Relaxed structures from a DFT study of interstitial H in amorphous In-Ga oxide (In:Ga = 1:1)

They can include metastable forms and reference structures, such as a clean host or a free molecule. Learned potentials proposed many of the starting structures, and made any amorphous part.

A periodic cell (Ga36HIn36O108, charge -1), relaxed in HSE06:
181
Lattice="13.1439 0 0 0 13.1439 0 0 0 13.1439" pbc="T T T"
O 3.751 12.816 0.149
In 10.451 7.446 0.22
O 5.747 7.587 0.171
O 0.04 4.05 0.39
Ga 12.785 9.916 0.423
Ga 5.331 3.531 0.483
In 2.756 10.708 0.462
Ga 8.001 0.38 0.619
O 12.751 0.912 0.551
O 9.436 5.55 0.577
In 7.414 6.389 0.61
O 12.14 6.386 0.79
In 8.023 10.155 0.787
O 11.438 11.442 0.93
O 6.861 4.431 1.016
O 8.697 8.173 1.044
Ga 8.251 3.231 1.066
In 11.279 4.274 1.19
O 3.403 7.691 1.343
O 0.935 11.178 1.288
In 0.926 2.453 1.425
O 7.387 1.734 1.718
In 3.782 0.838 1.836
O 7.967 12.051 1.766
O 4.717 2.69 1.939
Ga 11.996 12.985 1.852
O 9.807 3.103 1.969
In 5.265 8.501 2.034
O 12.398 9.001 2.024
O 4.237 10.585 2.107
O 10.355 0.409 2.615
O 6.894 9.686 2.614
O 1.952 1.033 2.656
O 6.786 6.892 2.654
O 12.317 2.603 2.839
O 1.75 3.842 2.899
In 12.688 7.097 2.852
In 6.154 11.63 3.047
O 5.369 0.347 3.054
In 2.456 7.116 3.123
In 0.225 10.482 3.142
O 4.089 5.467 3.225
In 8.492 8.172 3.232
O 9.62 10.006 3.178
Ga 6.101 2.135 3.306
O 11.645 5.222 3.264
O 12.816 12.462 3.432
Ga 10.592 2.109 3.475
O 6.771 3.92 3.636
Ga 5.921 5.534 3.592
O 1.985 9.394 3.626
In 9.406 12.009 3.601
Ga 3.611 10.282 3.847
Ga 3.306 3.916 3.865
O 10.485 7.425 3.911
O 4.355 8.372 3.947
In 0.106 4.104 4.122
In 1.312 0.225 4.447
O 4.501 2.642 4.488
Ga 10.281 5.577 4.573
O 9.789 3.499 4.662
O 2.712 11.795 4.673
O 7.33 1.836 4.849
O 8.444 5.677 4.83
O 5.154 10.821 4.843
O 7.558 12.013 4.769
In 10.649 9.375 4.92
O 12.714 9.505 4.889
Ga 7.942 3.722 5.086
O 10.788 1.228 5.199
O 0.37 5.954 5.344
O 5.738 6.108 5.345
O 8.261 8.616 5.274
O 10.493 11.486 5.336
O 2.521 4.253 5.566
O 2.699 7.331 5.562
Ga 4.555 7.493 5.647
In 1.43 9.093 5.623
O 12.913 2.977 5.784
In 6.899 10.125 5.785
Ga 7.051 0.361 5.854
H 12.766 5.813 5.95
O 2.275 1.356 5.993
Ga 4.086 1.788 6.032
Ga 11.451 12.883 6.017
O 5.206 0.337 6.225
O 0.163 12.871 6.174
O 10.939 5.244 6.295
In 7.485 6.815 6.268
In 10.964 2.93 6.505
Ga 2.126 5.834 6.495
In 3.842 11.807 6.476
O 5.853 8.381 6.644
O 7.241 4.239 6.877
O 2.702 10.078 6.938
In 1.421 3.132 7
O 10.72 8.838 6.974
O 3.868 5.913 7.441
O 0.812 8.296 7.418
O 7.789 13.096 7.528
O 9.214 2.323 7.571
Ga 1.049 0.247 7.717
O 4.106 2.602 7.717
O 7.753 10.008 7.695
O 5.392 11.198 7.75
O 11.024 0.073 7.827
O 1.114 5.061 7.846
In 5.262 4.393 7.895
Ga 12.259 8.525 7.912
O 8.655 7.13 7.995
Ga 9.189 8.954 7.979
O 2.899 12.995 8.172
In 10.59 5.515 8.27
Ga 8.145 3.531 8.421
Ga 2.337 8.933 8.398
Ga 9.343 0.571 8.504
O 0.725 1.907 8.501
O 11.584 3.663 8.532
In 5.845 9.352 8.618
Ga 6.462 12.404 8.639
O 4.051 8.394 8.796
O 12.023 6.875 8.858
O 0.44 12.169 8.937
Ga 3.994 1.181 9.147
O 5.947 6.1 9.199
Ga 3.946 6.585 9.279
O 11.964 9.658 9.315
In 11.62 11.76 9.342
O 5.81 0.807 9.356
O 6.63 3.381 9.45
O 9.023 4.856 9.44
Ga 0.587 5.852 9.48
O 2.024 7.046 9.482
O 9.546 11.974 9.547
Ga 12.724 2.832 9.703
O 9.215 9.066 9.837
O 1.81 9.772 9.916
O 3.846 4.829 10.038
In 7.847 7.058 10.009
In 2.165 11.751 10.032
O 8.985 1.531 10.126
O 6.776 11.329 10.124
Ga 8.509 10.726 10.418
O 3.073 2.049 10.483
O 0.63 4.212 10.48
O 6.489 8.607 10.454
O 3.897 12.745 10.65
In 11.401 8.186 10.655
O 11.954 1.551 10.827
In 6.993 1.727 10.939
In 5.738 4.713 10.944
O 13.098 6.83 11.202
O 9.908 6.871 11.282
In 1.875 8.141 11.29
O 11.855 12.028 11.429
In 2.601 3.892 11.478
O 3.918 7.526 11.463
Ga 10.105 1.943 11.645
In 9.322 4.81 11.63
O 7.405 5.795 11.649
O 1.417 12.951 11.618
Ga 12.873 0.359 11.936
Ga 2.945 0.831 11.93
Ga 5.311 8.831 11.918
In 5.393 11.854 11.882
O 5.546 2.823 11.951
O 3.947 10.216 11.962
O 10.88 3.597 12.104
O 9.053 10.805 12.211
O 8.405 2.861 12.338
O 6.82 0.164 12.363
O 2.061 5.815 12.514
O 11.449 9.079 12.513
Ga 10.455 11.899 12.592
Ga 0.246 5.679 12.692
O 9.697 0.467 12.835
O 4.477 4.938 12.799
O 1.254 9.313 12.791
O 6.303 10.214 12.854
O 2.471 2.326 13.031
Ga 3.747 6.576 13.078
